Relaxed structures: Fm-3m ZrN(100) on P4/nmm AgLaOS(001)

8 cells of ZrN(100) on 5 of AgLaOS(001), with [010] along [120]; the film is strained by −1.1% and −1.1% in the plane and +0.6% along its normal. The learned potential PET-MAD placed the film on the substrate, for up to three pairs of terminations. DFT then relaxed up to 6 Å on each side of the interface, with the rest of the substrate held and the rest of the film rigid, and the same atoms of each slab alone.

The strained slab of Fm-3m ZrN(100) alone (48 N and 48 Zr atoms), relaxed in r2SCAN+rVV10:
96
Lattice="4.0521 8.1043 0 -8.1043 4.0521 0 0 0 25.6" pbc="T T F"
N -2.963 3.307 7.005
N 0.076 4.32 7.005
N -7.016 5.333 7.005
N -3.976 6.346 7.005
N -0.937 7.359 7.005
N 2.102 8.372 7.005
N -4.989 9.385 7.005
N -1.95 10.398 7.005
Zr -0.937 2.294 7.176
Zr -4.989 4.32 7.176
Zr -1.95 5.333 7.176
Zr 1.089 6.346 7.176
Zr -6.002 7.359 7.176
Zr -2.963 8.372 7.176
Zr 0.076 9.385 7.176
Zr -3.976 11.411 7.176
N -0.937 2.294 9.341
N -4.989 4.32 9.341
N -1.95 5.333 9.341
N 1.089 6.346 9.341
N -6.002 7.359 9.341
N -2.963 8.372 9.341
N 0.076 9.385 9.341
N -3.976 11.411 9.341
Zr -2.963 3.307 9.396
Zr 0.076 4.32 9.396
Zr -7.015 5.333 9.396
Zr -3.976 6.346 9.396
Zr -0.937 7.359 9.396
Zr 2.102 8.372 9.396
Zr -4.989 9.385 9.396
Zr -1.95 10.398 9.396
Zr -0.937 2.294 11.649
N -2.963 3.307 11.649
Zr -4.989 4.32 11.649
N 0.076 4.32 11.649
N -7.015 5.333 11.649
Zr -1.95 5.333 11.649
N -3.976 6.346 11.649
Zr 1.089 6.346 11.649
Zr -6.002 7.359 11.649
N -0.937 7.359 11.649
Zr -2.963 8.372 11.649
N 2.102 8.372 11.649
N -4.989 9.385 11.649
Zr 0.076 9.385 11.649
N -1.95 10.398 11.649
Zr -3.976 11.411 11.649
N -0.937 2.294 13.952
Zr -2.963 3.307 13.952
N -4.989 4.32 13.952
Zr 0.076 4.32 13.952
Zr -7.015 5.333 13.952
N -1.95 5.333 13.952
Zr -3.976 6.346 13.952
N 1.089 6.346 13.952
N -6.002 7.359 13.952
Zr -0.937 7.359 13.952
N -2.963 8.372 13.952
Zr 2.102 8.372 13.952
Zr -4.989 9.385 13.952
N 0.076 9.385 13.952
Zr -1.95 10.398 13.952
N -3.976 11.411 13.952
Zr -0.938 2.293 16.236
Zr -4.99 4.319 16.236
Zr -1.951 5.332 16.236
Zr 1.088 6.345 16.236
Zr -6.003 7.358 16.236
Zr -2.964 8.371 16.236
Zr 0.075 9.384 16.236
Zr -3.977 11.41 16.236
N -2.962 3.307 16.268
N 0.077 4.32 16.268
N -7.014 5.333 16.268
N -3.975 6.346 16.268
N -0.936 7.359 16.268
N 2.103 8.372 16.268
N -4.988 9.385 16.268
N -1.949 10.398 16.268
Zr -2.962 3.308 18.43
Zr 0.077 4.321 18.43
Zr -7.014 5.334 18.43
Zr -3.975 6.347 18.43
Zr -0.936 7.36 18.43
Zr 2.103 8.373 18.43
Zr -4.988 9.386 18.43
Zr -1.949 10.399 18.43
N -0.934 2.296 18.642
N -4.986 4.322 18.642
N -1.947 5.335 18.642
N 1.092 6.348 18.642
N -5.999 7.361 18.642
N -2.96 8.374 18.642
N 0.079 9.387 18.642
N -3.973 11.413 18.642
